Relaxed structures from a DFT study of a free-standing 1.9 nm thick (110) film of RuAl (Pm-3m); 9 atomic layers, with 7.9 H atoms/nm² adsorbed in an ordered layer on the top face

They can include metastable forms, forms that only their symmetry keeps from distorting, and reference structures, such as a clean host or a free molecule. Many lattices were held, and may come from another functional.

A film (9 Al, 1 H and 9 Ru atoms), relaxed in PBEsol:
19
Lattice="2.983 0 0 0 4.2186 0 0 0 31.9" pbc="T T F"
Al 1.487 2.127 7.54
Ru 2.979 0.018 7.559
Al 1.487 0.022 9.643
Ru 2.978 2.132 9.64
Ru 2.978 0.028 11.735
Al 1.487 2.137 11.727
Al 1.487 0.031 13.842
Ru 2.978 2.141 13.827
Ru 2.978 0.034 15.945
Al 1.487 2.145 15.928
Ru 2.978 2.153 18.025
Al 1.487 0.044 18.054
Al 1.487 2.151 20.112
Ru 2.978 0.047 20.166
Ru 2.978 2.175 22.197
Al 1.486 0.04 22.272
H 2.975 1.417 23.695
Ru 2.977 4.126 24.395
Al 1.484 2.083 24.66

A film (9 Al, 1 H and 9 Ru atoms), relaxed in PBEsol:
19
Lattice="2.983 0 0 0 4.2186 0 0 0 31.9" pbc="T T F"
Al 1.486 2.044 7.575
Ru 2.977 4.153 7.591
Ru 2.977 2.031 9.673
Al 1.486 4.14 9.673
Al 1.486 2.029 11.76
Ru 2.977 4.138 11.766
Ru 2.977 2.023 13.859
Al 1.486 4.131 13.872
Al 1.486 2.019 15.965
Ru 2.978 4.127 15.972
Ru 2.978 2.016 18.07
Al 1.487 4.126 18.074
Al 1.487 2.016 20.171
Ru 2.978 4.126 20.176
Ru 2.978 2.011 22.256
Al 1.487 4.117 22.271
Al 1.487 1.993 24.342
Ru 2.979 4.112 24.416
H 1.488 3.801 25.408

A film (9 Al, 1 H and 9 Ru atoms), relaxed in PBEsol:
19
Lattice="2.983 0 0 0 4.2186 0 0 0 31.9" pbc="T T F"
Al 1.496 2.115 7.55
Ru 0.004 0.006 7.567
Al 1.494 0.004 9.649
Ru 0.003 2.113 9.651
Ru 0.001 0.004 11.742
Al 1.492 2.114 11.742
Al 1.49 0 13.844
Ru 2.981 2.11 13.846
Ru 2.978 0.005 15.945
Al 1.487 2.115 15.956
Al 1.484 0.007 18.044
Ru 2.975 2.116 18.061
Ru 2.972 0.002 20.133
Al 1.48 2.111 20.188
Al 1.478 0 22.178
Ru 2.97 2.111 22.323
Ru 2.97 0.007 24.272
Al 1.477 2.116 24.53
H 2.974 0.02 25.89

A film (9 Al, 1 H and 9 Ru atoms), relaxed in PBEsol:
19
Lattice="2.983 0 0 0 4.2186 0 0 0 31.9" pbc="T T F"
Ru 0.009 0.007 7.543
Al 1.501 2.116 7.525
Al 1.499 0.006 9.626
Ru 0.008 2.115 9.625
Ru 0.004 0.005 11.721
Al 1.495 2.114 11.715
Al 1.491 0.003 13.83
Ru 2.983 2.112 13.818
Al 1.486 2.108 15.929
Ru 2.977 4.218 15.934
Ru 2.973 2.107 18.037
Al 1.481 4.216 18.038
Ru 2.97 0 20.144
Al 1.478 2.11 20.143
Al 1.476 0.001 22.243
Ru 2.968 2.111 22.231
Al 1.475 2.113 24.319
Ru 2.966 0.002 24.395
H 1.474 0.048 25.419

A film (9 Al, 1 H and 9 Ru atoms), relaxed in PBEsol:
19
Lattice="2.983 0 0 0 4.2186 0 0 0 31.9" pbc="T T F"
Al 1.498 2.105 7.527
Ru 0.006 4.214 7.544
Ru 0.006 2.099 9.628
Al 1.498 4.209 9.625
Al 1.498 2.095 11.719
Ru 0.007 4.204 11.719
Ru 0.007 2.08 13.822
Al 1.499 4.19 13.825
Al 1.499 2.065 15.929
Ru 0.008 4.172 15.926
Ru 0.008 2.065 18.035
Al 1.5 4.171 18.024
Al 1.5 2.063 20.146
Ru 0.009 4.178 20.123
Al 1.5 4.201 22.204
Ru 0.009 2.075 22.253
Ru 0.009 4.062 24.29
Al 1.501 1.978 24.379
H 0.012 2.929 25.525

A film (9 Al, 1 H and 9 Ru atoms), relaxed in r2SCAN:
19
Lattice="2.983 0 0 0 4.2186 0 0 0 31.9" pbc="T T F"
Ru 2.944 0.015 7.531
Al 1.453 2.124 7.562
Al 1.453 0.018 9.63
Ru 2.944 2.128 9.646
Ru 2.944 0.018 11.739
Al 1.453 2.127 11.741
Al 1.453 0.022 13.851
Ru 2.944 2.131 13.852
Ru 2.944 0.023 15.962
Al 1.453 2.132 15.959
Al 1.453 0.023 18.077
Ru 2.944 2.132 18.065
Ru 2.944 0.017 20.185
Al 1.453 2.127 20.177
Al 1.453 0.025 22.29
Ru 2.944 2.132 22.274
Al 1.453 2.149 24.34
Ru 2.944 0.031 24.458
H 1.453 0.407 25.43
